Relaxed point defects in Tl3In3WO12 (R3)

Each is one defect in a periodic cell, named by the atoms that it adds and removes. Nearby atoms may have rearranged, and its site needn't be the most stable one. Unless it was free, the lattice is the bulk crystal's, which may come from another functional.

One O vacancy (In18O71Tl18W6), relaxed in r2SCAN:
113
Lattice="0 -11.0923 -3.0676 -9.6062 -27.7308 -3.0676 -9.6062 -11.0923 -12.2705" pbc="T T T"
O -18.282 -48.61 -17.293
O -18.009 -42.645 -15.927
Tl -16.956 -44.659 -15.458
Tl -15.817 -37.834 -15.509
Tl -15.277 -33.95 -15.485
W -9.609 -22.207 -15.288
In -16.66 -41.225 -15.159
O -15.242 -39.74 -14.782
O -17.257 -33.497 -14.797
O -12.402 -25.177 -14.794
O -15.504 -43.138 -14.696
O -13.7 -32.004 -14.38
O -15.962 -30.412 -14.168
O -13.533 -29.177 -14.239
O -11.216 -22.068 -14.234
O -15.389 -37.163 -13.275
O -12.867 -36.133 -13.287
O -10.676 -28.928 -13.285
O -10.062 -26.259 -13.314
O -14.951 -34.385 -13.217
O -11.679 -33.16 -12.977
O -13.448 -26.853 -12.871
O -13.259 -23.263 -12.911
O -8.697 -18.501 -12.908
Tl -10.985 -18.418 -12.482
Tl -10.446 -14.565 -12.467
Tl -15.252 -39.519 -12.37
In -13.663 -32.699 -12.364
Tl -12.164 -25.261 -12.425
W -14.39 -36.049 -12.178
W -9.666 -27.736 -12.198
In -13.053 -28.773 -12.084
In -8.765 -24.299 -12.095
In -11.84 -21.886 -12.139
In -8.21 -20.377 -12.097
O -12.552 -30.781 -11.859
O -10.754 -23.823 -11.762
O -10.449 -20.362 -11.794
O -13.659 -37.366 -11.104
O -13.527 -34.523 -11.098
O -11.18 -27.55 -11.117
O -8.93 -12.542 -11.131
O -10.096 -31.984 -10.369
O -10.747 -34.618 -10.17
O -7.986 -17.041 -10.171
O -13.261 -28.704 -9.856
O -8.49 -20.404 -9.853
O -11.701 -38.752 -9.83
O -8.682 -24.028 -9.84
O -6.878 -13.682 -9.819
Tl -10.541 -20.105 -9.408
Tl -6.311 -15.654 -9.352
Tl -12.55 -31.1 -9.325
Tl -10.981 -23.968 -9.313
Tl -7.387 -22.439 -9.342
W -9.602 -33.26 -9.152
In -12.908 -34.349 -9.064
In -7.083 -18.991 -9.076
In -8.79 -29.808 -9.039
In -11.755 -27.56 -8.97
In -8.214 -25.935 -9.045
O -10.81 -29.5 -8.691
O -10.419 -25.978 -8.709
O -5.984 -20.976 -8.679
O -5.531 -17.531 -8.705
O -7.602 -11.256 -8.661
O -12.487 -36.344 -8.644
O -11.235 -33.223 -8.114
O -8.774 -31.965 -8.103
O -8.956 -18.081 -8.07
O -8.627 -15.309 -8.12
O -6.407 -8.149 -8.083
O -10.105 -37.333 -7.155
O -5.793 -14.973 -7.201
O -8.016 -22.626 -7.115
O -5.188 -12.272 -7.08
O -3.138 -14.289 -6.89
O -8.628 -29.617 -6.794
O -8.459 -26.02 -6.783
O -6.92 -19.266 -6.8
Tl -10.931 -29.603 -6.347
Tl -7.383 -27.989 -6.3
Tl -10.489 -25.678 -6.301
Tl -6.166 -21.181 -6.3
Tl -5.662 -17.31 -6.324
In -8.783 -35.4 -5.977
In -8.097 -31.502 -5.971
In -7.116 -24.566 -5.975
W -4.813 -13.898 -5.981
In -4.005 -10.534 -5.955
O -7.62 -16.815 -5.652
O -10.31 -31.538 -5.59
O -5.972 -26.544 -5.576
O -5.629 -23.134 -5.578
O -8.934 -23.681 -5.02
O -6.446 -13.746 -5.011
O -4.259 -15.364 -4.918
O -3.931 -12.571 -4.923
O -3.309 -19.661 -4.162
O -8.021 -28.099 -4.072
O -5.989 -20.599 -4.068
O -5.418 -17.916 -4.108
O -1.028 -12.324 -4.103
O -6.882 -24.822 -3.681
O -2.118 -16.505 -3.728
O -3.892 -10.211 -3.677
O -3.649 -6.562 -3.706
Tl -2.565 -8.623 -3.269
W -4.82 -19.369 -3.061
In -3.401 -12.101 -2.864
In -2.252 -5.176 -2.923
In -3.969 -15.963 -2.847
O -1.175 -7.158 -2.559
